Relaxed structures from a DFT study of the etch step (*O)2SiF(OH) + H2O(g) → (*O)SiF(OH)2 + *OH (H2O breaking the Si-O back bond) on amorphous SiO2 with 4.1 OH per nm²

They can include metastable forms and reference structures, such as a clean host or a free molecule. Learned potentials proposed many of the starting structures, and made any amorphous part.

A slab (FH11O59Si29), relaxed in r2SCAN+rVV10 with the first 34 atoms held:
100
Lattice="12.0481 0 0 -0.1842 12.0409 0 0 0 22.5" pbc="T T F"
H 6.495 8.504 6
H 1.397 2.37 6.221
H 5.891 4.253 6.189
H 11.44 11.547 6.236
O 0.269 11.591 6.618
O 0.771 2.226 6.933
O 8.161 3.645 7.092
H 10.633 4.226 7.212
Si 6.606 3.958 7.436
Si 6.571 8.685 7.449
Si 0.771 0.764 7.654
O 7.192 10.182 7.744
H 2.94 4.14 7.884
Si 9.444 3.98 8.027
O 5.941 2.668 8.148
O 7.549 7.546 8.092
O 5.076 8.57 8.086
O 2.237 0.405 8.21
O 6.488 5.182 8.481
O 9.145 0.083 8.704
O 11.695 0.874 8.784
O 9.067 5.368 8.81
O 3.884 10.753 8.875
O 9.703 2.679 8.951
Si 7.654 6.183 8.968
Si 7.948 10.878 9.001
Si 3.326 0.06 9.347
Si 10.2 1.178 9.301
Si 4.285 9.267 9.312
O 8.806 9.659 9.647
O 2.968 8.441 9.835
O 6.863 11.426 10.101
O 5.329 9.28 10.562
O 2.308 11.819 10.685
Si 3.016 4.294 9.329
O 3.009 5.891 9.456
O 4.472 1.166 9.661
Si 5.368 2.516 9.673
O 4.387 3.75 9.986
O 1.811 3.587 10.155
O 7.323 6.42 10.536
Si 2.849 7.018 10.57
O 6.524 2.63 10.823
O 10.345 1.091 10.902
Si 9.201 9.479 11.214
O 1.405 6.781 11.275
O 11.732 3.269 11.545
O 10.689 9.995 11.496
O 4.135 7.025 11.572
Si 1.3 3.303 11.668
O 9.003 7.967 11.717
Si 7.105 11.491 11.705
O 9.045 3.18 11.774
Si 10.453 2.359 11.913
Si 4.956 8.4 11.909
O 7.953 0.865 12.043
Si 7.611 2.44 12.019
Si 7.655 7.094 11.958
Si 2.012 0.276 12.144
O 8.185 10.369 12.102
O 1.95 1.909 12.22
O 0.336 11.776 12.373
O 6.406 8.001 12.485
O 1.691 4.565 12.645
Si 1.171 6.113 12.74
O 5.86 11.314 12.722
O 3.961 9.25 12.848
Si 11.435 10.563 12.811
O 7.945 6.066 13.168
O 11.708 6.13 13.344
O 2.763 11.613 13.271
O 10.726 1.82 13.402
O 0.231 9.3 13.36
O 7.165 2.768 13.544
O 1.961 7.158 13.715
O 10.376 11.206 13.884
Si 3.363 10.264 13.96
Si 1.163 8.433 14.372
Si 5.946 11.278 14.374
Si 10.32 0.687 14.47
H 8.025 10.471 14.518
Si 8.207 6.497 14.718
O 8.756 0.901 14.804
O 9.715 7.06 14.844
O 6.228 0.733 14.936
Si 7.409 1.833 14.879
Si 11.228 6.52 14.874
O 2.276 9.482 14.884
O 7.142 10.279 14.858
O 4.572 10.667 14.936
H 7.099 8.445 15.149
O 7.135 7.494 15.347
O 0.141 7.734 15.421
F 8.108 5.164 15.565
O 11.277 0.943 15.747
O 11.245 5.231 15.844
H -0.042 4.652 15.895
O 7.356 2.688 16.225
H 7.594 3.62 16.194
H 11.176 0.403 16.532

A slab (FH11O59Si29), relaxed in r2SCAN+rVV10 with the first 34 atoms held:
100
Lattice="12.0481 0 0 -0.1842 12.0409 0 0 0 25" pbc="T T F"
H 6.495 8.504 6
H 1.397 2.37 6.221
H 5.891 4.253 6.189
H 11.44 11.547 6.235
O 0.269 11.591 6.618
O 0.771 2.226 6.933
O 8.161 3.645 7.092
H 10.633 4.226 7.212
Si 6.606 3.958 7.436
Si 6.571 8.685 7.449
Si 0.771 0.764 7.654
O 7.192 10.182 7.744
H 2.94 4.14 7.884
Si 9.444 3.98 8.027
O 5.941 2.668 8.148
O 7.549 7.546 8.092
O 5.076 8.57 8.086
O 2.237 0.405 8.21
O 6.488 5.182 8.481
O 9.145 0.083 8.704
O 11.695 0.874 8.784
O 9.067 5.368 8.81
O 3.884 10.753 8.875
O 9.703 2.679 8.951
Si 7.654 6.183 8.968
Si 7.948 10.878 9.001
Si 3.326 0.06 9.347
Si 10.2 1.178 9.301
Si 4.285 9.267 9.312
O 8.806 9.659 9.647
O 2.968 8.441 9.835
O 6.863 11.426 10.101
O 5.329 9.28 10.562
O 2.308 11.819 10.685
Si 3.016 4.294 9.329
O 3.009 5.89 9.456
O 4.472 1.166 9.661
Si 5.368 2.516 9.673
O 4.387 3.751 9.986
O 1.811 3.586 10.155
O 7.323 6.42 10.536
Si 2.849 7.018 10.57
O 6.524 2.63 10.823
O 10.345 1.09 10.902
Si 9.201 9.479 11.214
O 1.405 6.781 11.275
O 11.732 3.268 11.544
O 10.688 9.994 11.496
O 4.135 7.025 11.572
Si 1.3 3.303 11.668
O 9.002 7.967 11.718
Si 7.105 11.491 11.705
O 9.045 3.18 11.772
Si 10.453 2.359 11.912
Si 4.956 8.4 11.909
O 7.952 0.865 12.044
Si 7.611 2.44 12.019
Si 7.655 7.093 11.958
Si 2.012 0.276 12.144
O 8.185 10.37 12.102
O 1.95 1.909 12.221
O 0.335 11.777 12.372
O 6.405 8.001 12.485
O 1.69 4.565 12.644
Si 1.17 6.113 12.74
O 5.86 11.312 12.721
O 3.96 9.249 12.848
Si 11.434 10.563 12.811
O 7.944 6.066 13.169
O 11.707 6.13 13.343
O 2.762 11.612 13.271
O 10.725 1.821 13.401
O 0.231 9.301 13.359
O 7.167 2.769 13.545
O 1.961 7.158 13.715
O 10.376 11.207 13.884
Si 3.362 10.264 13.96
Si 1.163 8.433 14.372
Si 5.945 11.279 14.373
Si 10.32 0.688 14.47
H 8.026 10.478 14.527
Si 8.206 6.499 14.718
O 8.758 0.901 14.808
O 9.715 7.057 14.847
O 6.229 0.734 14.934
Si 7.41 1.833 14.879
Si 11.229 6.518 14.874
O 2.276 9.481 14.884
O 7.142 10.28 14.859
O 4.572 10.668 14.935
H 7.101 8.45 15.145
O 7.136 7.5 15.344
O 0.141 7.734 15.421
F 8.101 5.168 15.567
O 11.282 0.943 15.744
O 11.249 5.23 15.844
H -0.033 4.658 15.902
O 7.356 2.689 16.225
H 7.588 3.622 16.191
H 11.185 0.401 16.529

A slab (FH13O60Si29), relaxed in r2SCAN+rVV10 with the first 34 atoms held:
103
Lattice="12.0481 0 0 -0.1842 12.0409 0 0 0 25" pbc="T T F"
H 6.495 8.504 6
H 1.397 2.37 6.221
H 5.891 4.253 6.189
H 11.44 11.547 6.235
O 0.269 11.591 6.618
O 0.771 2.226 6.933
O 8.161 3.645 7.092
H 10.633 4.226 7.212
Si 6.606 3.958 7.436
Si 6.571 8.685 7.449
Si 0.771 0.764 7.654
O 7.192 10.182 7.744
H 2.94 4.14 7.884
Si 9.444 3.98 8.027
O 5.941 2.668 8.148
O 7.549 7.546 8.092
O 5.076 8.57 8.086
O 2.237 0.405 8.21
O 6.488 5.182 8.481
O 9.145 0.083 8.704
O 11.695 0.874 8.784
O 9.067 5.368 8.81
O 3.884 10.753 8.875
O 9.703 2.679 8.951
Si 7.654 6.183 8.968
Si 7.948 10.878 9.001
Si 3.326 0.06 9.347
Si 10.2 1.178 9.301
Si 4.285 9.267 9.312
O 8.806 9.659 9.647
O 2.968 8.441 9.835
O 6.863 11.426 10.101
O 5.329 9.28 10.562
O 2.308 11.819 10.685
Si 3.013 4.296 9.33
O 3.023 5.892 9.459
O 4.472 1.162 9.658
Si 5.362 2.514 9.664
O 4.38 3.743 9.989
O 1.8 3.6 10.151
O 7.305 6.465 10.515
Si 2.855 7.02 10.571
O 6.534 2.62 10.789
O 10.342 1.093 10.903
Si 9.184 9.483 11.222
O 1.411 6.789 11.272
O 10.66 10.026 11.503
O 11.732 3.267 11.558
O 4.136 7.032 11.58
Si 1.3 3.314 11.669
O 9.003 7.972 11.742
Si 7.092 11.503 11.706
O 9.041 3.178 11.764
Si 10.45 2.358 11.92
Si 4.975 8.395 11.918
Si 7.604 2.444 11.996
Si 7.667 7.076 11.955
Si 2 0.291 12.134
O 7.954 0.869 12.053
O 8.147 10.356 12.11
O 1.967 1.924 12.213
O 0.309 11.83 12.35
O 6.411 7.953 12.522
O 1.693 4.578 12.64
Si 1.164 6.122 12.735
O 5.841 11.351 12.722
Si 11.41 10.62 12.805
O 3.999 9.25 12.878
O 7.99 5.915 13.014
O 11.689 6.144 13.305
O 0.241 9.376 13.342
O 2.734 11.603 13.259
O 10.712 1.826 13.412
O 7.088 2.805 13.487
O 1.922 7.184 13.721
O 10.345 11.256 13.873
Si 3.354 10.274 13.959
Si 1.127 8.473 14.358
H 7.936 10.346 14.418
Si 5.916 11.345 14.374
Si 10.259 0.714 14.494
F 9.286 4.257 14.524
Si 8.544 5.667 14.505
O 8.712 1.023 14.834
O 6.189 0.802 14.928
Si 7.349 1.93 14.859
Si 11.29 6.482 14.874
O 9.691 6.752 14.875
O 2.279 9.477 14.886
O 7.093 10.341 14.887
O 4.545 10.721 14.943
O 0.054 7.806 15.379
O 7.381 5.574 15.602
H 6.502 8.692 15.623
H 11.369 4.407 15.666
O 11.171 0.811 15.824
H 6.846 6.392 15.78
O 11.735 5.274 15.852
O 6.129 7.866 15.975
H 5.176 7.985 15.959
H 7.186 3.817 16.078
O 7.294 2.855 16.159
H 10.818 1.264 16.59

A slab (FH13O60Si29), relaxed in r2SCAN+rVV10 with the first 34 atoms held:
103
Lattice="12.0481 0 0 -0.1842 12.0409 0 0 0 25" pbc="T T F"
H 6.495 8.504 6
H 1.397 2.37 6.221
H 5.891 4.253 6.189
H 11.44 11.547 6.235
O 0.269 11.591 6.618
O 0.771 2.226 6.933
O 8.161 3.645 7.092
H 10.633 4.226 7.212
Si 6.606 3.958 7.436
Si 6.571 8.685 7.449
Si 0.771 0.764 7.654
O 7.192 10.182 7.744
H 2.94 4.14 7.884
Si 9.444 3.98 8.027
O 5.941 2.668 8.148
O 7.549 7.546 8.092
O 5.076 8.57 8.086
O 2.237 0.405 8.21
O 6.488 5.182 8.481
O 9.145 0.083 8.704
O 11.695 0.874 8.784
O 9.067 5.368 8.81
O 3.884 10.753 8.875
O 9.703 2.679 8.951
Si 7.654 6.183 8.968
Si 7.948 10.878 9.001
Si 3.326 0.06 9.347
Si 10.2 1.178 9.301
Si 4.285 9.267 9.312
O 8.806 9.659 9.647
O 2.968 8.441 9.835
O 6.863 11.426 10.101
O 5.329 9.28 10.562
O 2.308 11.819 10.685
Si 3.014 4.298 9.33
O 3.027 5.894 9.46
O 4.472 1.161 9.659
Si 5.362 2.513 9.664
O 4.38 3.742 9.989
O 1.8 3.603 10.151
O 7.307 6.463 10.515
Si 2.858 7.021 10.573
O 6.535 2.619 10.79
O 10.343 1.094 10.903
Si 9.184 9.485 11.222
O 1.412 6.786 11.27
O 10.659 10.031 11.503
O 11.732 3.269 11.557
O 4.137 7.034 11.584
Si 1.301 3.315 11.669
O 9.008 7.972 11.74
Si 7.092 11.503 11.706
O 9.041 3.179 11.763
Si 10.45 2.36 11.919
Si 4.976 8.397 11.923
Si 7.605 2.443 11.994
Si 7.669 7.08 11.952
Si 2 0.291 12.134
O 7.957 0.868 12.052
O 8.145 10.356 12.111
O 1.967 1.925 12.211
O 0.308 11.831 12.349
O 6.418 7.961 12.516
O 1.694 4.577 12.641
Si 1.165 6.122 12.734
O 5.839 11.359 12.721
Si 11.41 10.621 12.806
O 3.998 9.261 12.872
O 7.992 5.921 13.015
O 11.69 6.139 13.306
O 0.236 9.374 13.343
O 2.73 11.604 13.26
O 10.711 1.83 13.412
O 7.091 2.803 13.488
O 1.919 7.186 13.719
O 10.348 11.259 13.876
Si 3.351 10.273 13.96
Si 1.126 8.474 14.357
H 7.924 10.339 14.435
Si 5.909 11.347 14.373
Si 10.262 0.718 14.493
F 9.279 4.258 14.534
Si 8.543 5.67 14.504
O 8.715 1.021 14.839
O 6.194 0.801 14.934
Si 7.353 1.929 14.86
Si 11.293 6.479 14.875
O 9.694 6.748 14.881
O 2.273 9.481 14.888
O 7.071 10.324 14.885
O 4.534 10.736 14.946
O 0.055 7.805 15.38
H 6.337 8.617 15.37
O 7.371 5.586 15.596
O 5.878 7.786 15.585
H 11.393 4.399 15.661
H 6.761 6.365 15.671
O 11.176 0.832 15.823
O 11.739 5.273 15.856
H 7.181 3.819 16.069
O 7.297 2.859 16.158
H 5.251 8.013 16.278
H 10.793 1.233 16.604

A slab (FH13O60Si29), relaxed in r2SCAN+rVV10 with the first 34 atoms held:
103
Lattice="12.0481 0 0 -0.1842 12.0409 0 0 0 25" pbc="T T F"
H 6.495 8.504 6
H 1.397 2.37 6.221
H 5.891 4.253 6.189
H 11.44 11.547 6.235
O 0.269 11.591 6.618
O 0.771 2.226 6.933
O 8.161 3.645 7.092
H 10.633 4.226 7.212
Si 6.606 3.958 7.436
Si 6.571 8.685 7.449
Si 0.771 0.764 7.654
O 7.192 10.182 7.744
H 2.94 4.14 7.884
Si 9.444 3.98 8.027
O 5.941 2.668 8.148
O 7.549 7.546 8.092
O 5.076 8.57 8.086
O 2.237 0.405 8.21
O 6.488 5.182 8.481
O 9.145 0.083 8.704
O 11.695 0.874 8.784
O 9.067 5.368 8.81
O 3.884 10.753 8.875
O 9.703 2.679 8.951
Si 7.654 6.183 8.968
Si 7.948 10.878 9.001
Si 3.326 0.06 9.347
Si 10.2 1.178 9.301
Si 4.285 9.267 9.312
O 8.806 9.659 9.647
O 2.968 8.441 9.835
O 6.863 11.426 10.101
O 5.329 9.28 10.562
O 2.308 11.819 10.685
Si 3.001 4.302 9.335
O 2.985 5.895 9.482
O 4.473 1.166 9.663
Si 5.362 2.522 9.672
O 4.377 3.752 9.984
O 1.795 3.596 10.162
O 7.334 6.426 10.537
Si 2.837 7.029 10.596
O 6.52 2.643 10.828
O 10.347 1.084 10.903
Si 9.223 9.48 11.203
O 1.409 6.8 11.332
O 10.725 9.986 11.421
O 11.739 3.25 11.594
O 4.136 7.035 11.584
Si 1.31 3.319 11.687
O 9.018 7.974 11.723
Si 7.121 11.484 11.702
O 9.056 3.176 11.777
Si 10.457 2.338 11.926
Si 4.961 8.408 11.914
O 7.956 0.867 12.032
Si 7.618 2.44 12.009
Si 7.666 7.104 11.96
Si 2.027 0.3 12.14
O 8.219 10.38 12.095
O 1.986 1.931 12.222
O 0.335 11.829 12.344
O 6.416 8.013 12.482
O 1.694 4.577 12.661
Si 11.492 10.55 12.725
O 5.886 11.305 12.731
Si 1.172 6.123 12.802
O 3.972 9.269 12.85
O 7.955 6.075 13.168
O 0.366 9.323 13.206
O 2.778 11.64 13.263
O 10.682 1.792 13.43
O 11.715 6.139 13.42
O 7.201 2.746 13.554
O 1.968 7.166 13.777
O 10.402 11.125 13.801
Si 3.371 10.29 13.957
Si 1.182 8.491 14.344
Si 5.959 11.268 14.381
Si 10.355 0.562 14.452
H 8.044 10.49 14.61
Si 8.193 6.487 14.729
O 8.784 0.801 14.796
Si 7.472 1.767 14.845
O 6.247 0.73 14.941
O 9.718 6.942 14.927
O 2.285 9.53 14.885
O 7.145 10.269 14.88
O 4.579 10.683 14.938
Si 11.29 6.585 14.967
H 10.376 3.175 15.087
H 7.123 8.471 15.145
O 7.142 7.518 15.334
O 0.07 7.937 15.368
F 7.971 5.149 15.554
O 11.311 0.605 15.742
O 10.355 3.217 16.052
O 11.694 5.489 16.053
O 7.61 2.659 16.187
H 7.244 3.55 16.163
H 11.168 4.676 16.193
H 11.254 1.423 16.254
H 9.411 3.132 16.287

A slab (FH13O60Si29), relaxed in r2SCAN+rVV10 with the first 34 atoms held:
103
Lattice="12.0481 0 0 -0.1842 12.0409 0 0 0 25" pbc="T T F"
H 6.495 8.504 6
H 1.397 2.37 6.221
H 5.891 4.253 6.189
H 11.44 11.547 6.235
O 0.269 11.591 6.618
O 0.771 2.226 6.933
O 8.161 3.645 7.092
H 10.633 4.226 7.212
Si 6.606 3.958 7.436
Si 6.571 8.685 7.449
Si 0.771 0.764 7.654
O 7.192 10.182 7.744
H 2.94 4.14 7.884
Si 9.444 3.98 8.027
O 5.941 2.668 8.148
O 7.549 7.546 8.092
O 5.076 8.57 8.086
O 2.237 0.405 8.21
O 6.488 5.182 8.481
O 9.145 0.083 8.704
O 11.695 0.874 8.784
O 9.067 5.368 8.81
O 3.884 10.753 8.875
O 9.703 2.679 8.951
Si 7.654 6.183 8.968
Si 7.948 10.878 9.001
Si 3.326 0.06 9.347
Si 10.2 1.178 9.301
Si 4.285 9.267 9.312
O 8.806 9.659 9.647
O 2.968 8.441 9.835
O 6.863 11.426 10.101
O 5.329 9.28 10.562
O 2.308 11.819 10.685
Si 3.015 4.297 9.33
O 3.027 5.893 9.461
O 4.473 1.161 9.659
Si 5.362 2.513 9.664
O 4.38 3.742 9.989
O 1.801 3.602 10.151
O 7.307 6.464 10.515
Si 2.857 7.021 10.573
O 6.535 2.619 10.79
O 10.343 1.094 10.903
Si 9.183 9.485 11.221
O 1.411 6.787 11.269
O 10.658 10.032 11.503
O 11.732 3.269 11.556
O 4.136 7.034 11.584
Si 1.301 3.315 11.668
O 9.008 7.972 11.74
Si 7.092 11.503 11.706
O 9.041 3.179 11.764
Si 10.45 2.361 11.918
Si 4.975 8.397 11.923
Si 7.605 2.443 11.995
Si 7.67 7.08 11.952
Si 2 0.291 12.134
O 7.958 0.868 12.052
O 8.145 10.355 12.111
O 1.967 1.925 12.211
O 0.308 11.832 12.349
O 6.417 7.96 12.517
O 1.693 4.578 12.64
Si 1.164 6.122 12.733
O 5.839 11.36 12.721
Si 11.41 10.622 12.805
O 3.998 9.261 12.872
O 7.993 5.92 13.014
O 11.688 6.14 13.305
O 0.236 9.376 13.342
O 2.73 11.604 13.261
O 10.712 1.831 13.412
O 7.091 2.802 13.488
O 1.918 7.186 13.718
O 10.348 11.26 13.875
Si 3.351 10.273 13.96
Si 1.126 8.474 14.356
H 7.925 10.34 14.435
Si 5.909 11.347 14.373
Si 10.263 0.719 14.493
F 9.277 4.258 14.536
Si 8.542 5.67 14.505
O 8.717 1.023 14.84
O 6.196 0.8 14.935
Si 7.353 1.929 14.86
Si 11.293 6.479 14.874
O 9.693 6.749 14.881
O 2.273 9.481 14.887
O 7.072 10.324 14.884
O 4.534 10.737 14.946
O 0.054 7.806 15.379
H 6.343 8.617 15.381
O 7.369 5.589 15.595
O 5.883 7.79 15.607
H 11.396 4.399 15.657
H 6.766 6.372 15.678
O 11.177 0.83 15.823
O 11.74 5.274 15.854
H 7.179 3.819 16.07
O 7.295 2.858 16.159
H 5.282 8.02 16.321
H 10.798 1.245 16.599

A slab (FH11O59Si29), relaxed in r2SCAN+rVV10 with the first 34 atoms held:
100
Lattice="12.0481 0 0 -0.1842 12.0409 0 0 0 25" pbc="T T F"
H 6.495 8.504 6
H 1.397 2.37 6.221
H 5.891 4.253 6.189
H 11.44 11.547 6.235
O 0.269 11.591 6.618
O 0.771 2.226 6.933
O 8.161 3.645 7.092
H 10.633 4.226 7.212
Si 6.606 3.958 7.436
Si 6.571 8.685 7.449
Si 0.771 0.764 7.654
O 7.192 10.182 7.744
H 2.94 4.14 7.884
Si 9.444 3.98 8.027
O 5.941 2.668 8.148
O 7.549 7.546 8.092
O 5.076 8.57 8.086
O 2.237 0.405 8.21
O 6.488 5.182 8.481
O 9.145 0.083 8.704
O 11.695 0.874 8.784
O 9.067 5.368 8.81
O 3.884 10.753 8.875
O 9.703 2.679 8.951
Si 7.654 6.183 8.968
Si 7.948 10.878 9.001
Si 3.326 0.06 9.347
Si 10.2 1.178 9.301
Si 4.285 9.267 9.312
O 8.806 9.659 9.647
O 2.968 8.441 9.835
O 6.863 11.426 10.101
O 5.329 9.28 10.562
O 2.308 11.819 10.685
Si 3.01 4.293 9.33
O 2.996 5.889 9.465
O 4.471 1.166 9.661
Si 5.365 2.518 9.671
O 4.384 3.752 9.985
O 1.807 3.579 10.152
O 7.325 6.419 10.537
Si 2.844 7.021 10.576
O 6.521 2.634 10.822
O 10.343 1.089 10.902
Si 9.205 9.481 11.213
O 1.405 6.792 11.291
O 10.696 9.99 11.488
O 11.732 3.265 11.551
O 4.134 7.027 11.574
Si 1.3 3.303 11.669
O 9.004 7.969 11.718
Si 7.108 11.491 11.705
O 9.044 3.183 11.766
Si 10.45 2.357 11.913
Si 4.956 8.402 11.909
O 7.948 0.868 12.045
Si 7.611 2.444 12.014
Si 7.656 7.097 11.957
Si 2.014 0.279 12.144
O 8.193 10.374 12.1
O 1.955 1.911 12.221
O 0.337 11.782 12.369
O 6.406 8.002 12.485
O 1.695 4.567 12.637
O 5.866 11.308 12.725
Si 1.173 6.11 12.753
Si 11.444 10.56 12.802
O 3.963 9.252 12.85
O 7.948 6.073 13.172
O 11.702 6.126 13.346
O 0.252 9.301 13.341
O 2.766 11.616 13.27
O 10.707 1.815 13.403
O 7.171 2.777 13.542
O 1.956 7.154 13.735
O 10.383 11.194 13.874
Si 3.367 10.27 13.961
Si 1.169 8.445 14.374
Si 5.95 11.284 14.377
Si 10.325 0.663 14.467
H 8.043 10.526 14.626
Si 8.213 6.516 14.716
O 8.764 0.903 14.811
O 6.235 0.742 14.931
Si 7.42 1.836 14.871
Si 11.248 6.536 14.868
O 9.726 7.059 14.852
O 2.284 9.488 14.888
O 7.142 10.287 14.876
O 4.576 10.674 14.936
H 7.111 8.469 15.145
O 7.149 7.518 15.346
O 0.13 7.77 15.424
F 8.113 5.19 15.582
O 11.276 0.749 15.769
O 11.433 5.208 15.779
H 7.517 3.655 16.143
O 7.393 2.704 16.213
H 11.307 1.575 16.255
H 11.418 5.315 16.732

A slab (FH13O60Si29), relaxed in r2SCAN+rVV10 with the first 34 atoms held:
103
Lattice="12.0481 0 0 -0.1842 12.0409 0 0 0 25" pbc="T T F"
H 6.495 8.504 6
H 1.397 2.37 6.221
H 5.891 4.253 6.189
H 11.44 11.547 6.235
O 0.269 11.591 6.618
O 0.771 2.226 6.933
O 8.161 3.645 7.092
H 10.633 4.226 7.212
Si 6.606 3.958 7.436
Si 6.571 8.685 7.449
Si 0.771 0.764 7.654
O 7.192 10.182 7.744
H 2.94 4.14 7.884
Si 9.444 3.98 8.027
O 5.941 2.668 8.148
O 7.549 7.546 8.092
O 5.076 8.57 8.086
O 2.237 0.405 8.21
O 6.488 5.182 8.481
O 9.145 0.083 8.704
O 11.695 0.874 8.784
O 9.067 5.368 8.81
O 3.884 10.753 8.875
O 9.703 2.679 8.951
Si 7.654 6.183 8.968
Si 7.948 10.878 9.001
Si 3.326 0.06 9.347
Si 10.2 1.178 9.301
Si 4.285 9.267 9.312
O 8.806 9.659 9.647
O 2.968 8.441 9.835
O 6.863 11.426 10.101
O 5.329 9.28 10.562
O 2.308 11.819 10.685
Si 3.011 4.304 9.334
O 3.001 5.897 9.483
O 4.471 1.166 9.66
Si 5.36 2.518 9.664
O 4.384 3.752 9.985
O 1.808 3.599 10.161
O 7.268 6.5 10.485
Si 2.831 7.031 10.592
O 6.534 2.629 10.795
O 10.346 1.111 10.902
Si 9.178 9.467 11.225
O 1.383 6.801 11.294
O 11.72 3.3 11.532
O 10.661 9.985 11.522
O 4.113 7.048 11.6
Si 1.289 3.327 11.675
O 8.983 7.951 11.74
Si 7.105 11.513 11.707
O 9.045 3.222 11.774
Si 10.459 2.378 11.91
Si 7.643 7.06 11.94
Si 4.975 8.398 11.928
O 7.997 0.88 12.013
Si 7.612 2.441 11.99
Si 1.997 0.288 12.137
O 8.144 10.352 12.103
O 1.93 1.923 12.214
O 0.317 11.792 12.349
O 6.4 7.916 12.547
H 8.559 5.142 12.643
O 1.656 4.591 12.652
O 5.871 11.422 12.747
Si 1.138 6.14 12.769
Si 11.42 10.584 12.819
O 7.91 5.801 12.927
O 4.036 9.288 12.886
O 2.75 11.625 13.258
O 10.721 1.852 13.399
O 11.671 6.175 13.385
O 0.237 9.346 13.384
O 7.15 2.808 13.493
O 1.942 7.189 13.725
O 10.354 11.245 13.87
Si 3.389 10.307 13.971
Si 1.172 8.477 14.394
Si 5.95 11.397 14.405
Si 10.318 0.712 14.477
H 8.023 10.555 14.516
H 7.474 5.588 14.602
O 8.765 0.995 14.811
Si 7.435 1.946 14.875
Si 11.249 6.557 14.936
O 2.312 9.506 14.886
O 7.145 10.396 14.883
O 4.57 10.785 14.948
O 6.246 0.852 14.981
O 9.713 7.047 15.011
O 0.153 7.794 15.452
O 7.541 5.621 15.577
O 11.274 0.779 15.772
O 11.49 5.211 15.806
H 7.454 8.861 15.884
H 7.459 3.9 16.01
O 7.505 2.931 16.124
Si 8.513 6.821 16.097
H 11.282 1.575 16.307
O 7.778 8.178 16.491
H 11.2 5.234 16.723
F 9.177 6.268 17.427

A slab (FH13O60Si29), relaxed in r2SCAN+rVV10 with the first 34 atoms held:
103
Lattice="12.0481 0 0 -0.1842 12.0409 0 0 0 25" pbc="T T F"
H 6.495 8.504 6
H 1.397 2.37 6.221
H 5.891 4.253 6.189
H 11.44 11.547 6.235
O 0.269 11.591 6.618
O 0.771 2.226 6.933
O 8.161 3.645 7.092
H 10.633 4.226 7.212
Si 6.606 3.958 7.436
Si 6.571 8.685 7.449
Si 0.771 0.764 7.654
O 7.192 10.182 7.744
H 2.94 4.14 7.884
Si 9.444 3.98 8.027
O 5.941 2.668 8.148
O 7.549 7.546 8.092
O 5.076 8.57 8.086
O 2.237 0.405 8.21
O 6.488 5.182 8.481
O 9.145 0.083 8.704
O 11.695 0.874 8.784
O 9.067 5.368 8.81
O 3.884 10.753 8.875
O 9.703 2.679 8.951
Si 7.654 6.183 8.968
Si 7.948 10.878 9.001
Si 3.326 0.06 9.347
Si 10.2 1.178 9.301
Si 4.285 9.267 9.312
O 8.806 9.659 9.647
O 2.968 8.441 9.835
O 6.863 11.426 10.101
O 5.329 9.28 10.562
O 2.308 11.819 10.685
Si 3.015 4.301 9.332
O 3.007 5.894 9.481
O 4.471 1.165 9.659
Si 5.36 2.515 9.663
O 4.387 3.751 9.987
O 1.81 3.586 10.149
O 7.281 6.486 10.494
Si 2.833 7.029 10.588
O 6.538 2.62 10.792
O 10.348 1.116 10.902
Si 9.177 9.467 11.225
O 1.381 6.794 11.283
O 11.727 3.308 11.534
O 10.659 9.987 11.524
O 4.111 7.05 11.6
Si 1.299 3.323 11.667
O 8.984 7.952 11.743
Si 7.099 11.508 11.709
O 9.046 3.223 11.77
Si 10.464 2.385 11.906
Si 7.64 7.068 11.946
Si 4.969 8.404 11.931
O 7.997 0.873 12.03
Si 7.617 2.436 11.984
Si 1.991 0.282 12.136
O 8.139 10.346 12.104
O 1.927 1.917 12.212
O 0.31 11.788 12.351
O 6.396 7.925 12.539
O 1.695 4.586 12.633
H 8.545 5.164 12.707
O 5.859 11.413 12.737
Si 1.161 6.13 12.759
Si 11.408 10.586 12.828
O 4.028 9.29 12.887
O 7.902 5.836 12.969
O 2.739 11.621 13.258
O 10.718 1.866 13.399
O 11.709 6.126 13.408
O 0.207 9.344 13.41
O 7.156 2.812 13.489
O 1.95 7.198 13.705
O 10.331 11.258 13.863
Si 3.38 10.307 13.976
Si 1.163 8.468 14.394
H 7.966 10.371 14.416
Si 5.953 11.375 14.4
Si 10.33 0.723 14.48
H 7.384 5.729 14.611
O 8.799 1.057 14.875
Si 7.43 1.934 14.86
O 2.299 9.503 14.884
O 7.131 10.395 14.892
O 4.554 10.803 14.949
O 6.249 0.845 14.958
Si 11.404 6.396 15.013
O 9.822 6.635 15.25
O 0.169 7.752 15.455
O 7.361 5.644 15.586
O 11.331 0.779 15.742
O 11.906 5.101 15.84
H 7.13 3.877 15.894
O 7.45 2.974 16.093
H 11.519 1.62 16.161
Si 8.737 6.083 16.324
H 11.289 4.803 16.525
H 8.88 3.981 17.033
O 9.375 4.811 17.12
F 8.452 7.225 17.361
